Relaxed crystal structures

GdCo2Be2 (I4/mmm), relaxed in r2SCAN:
{"group": "I4/mmm", "cell": {"a": 3.885, "c": 8.882}, "sites": [["Gd", "2a", 0, 0, 0], ["Be", "4d", 0, 0.5, 0.25], ["Co", "4e", 0, 0, 0.3677]]}

GdCo2Be2 (I4/mmm), relaxed in r2SCAN:
{"group": "I4/mmm", "cell": {"a": 3.649, "c": 10.134}, "sites": [["Gd", "2a", 0, 0, 0], ["Co", "4d", 0, 0.5, 0.25], ["Be", "4e", 0, 0, 0.3768]]}

GdCo2Si2 (I4/mmm), relaxed in r2SCAN:
{"group": "I4/mmm", "cell": {"a": 3.866, "c": 9.79}, "sites": [["Gd", "2a", 0, 0, 0], ["Co", "4d", 0, 0.5, 0.25], ["Si", "4e", 0, 0, 0.3695]]}

Gd3Co4Zn2Si6 (I4/mmm), relaxed in r2SCAN:
{"group": "I4/mmm", "cell": {"a": 3.979, "c": 29.5}, "sites": [["Gd", "2a", 0, 0, 0], ["Gd", "4e", 0, 0, 0.3405], ["Co", "8g", 0, 0.5, 0.0804], ["Zn", "4d", 0, 0.5, 0.25], ["Si", "4e", 0, 0, 0.4566], ["Si", "4e", 0, 0, 0.1169], ["Si", "4e", 0, 0, 0.1991]]}
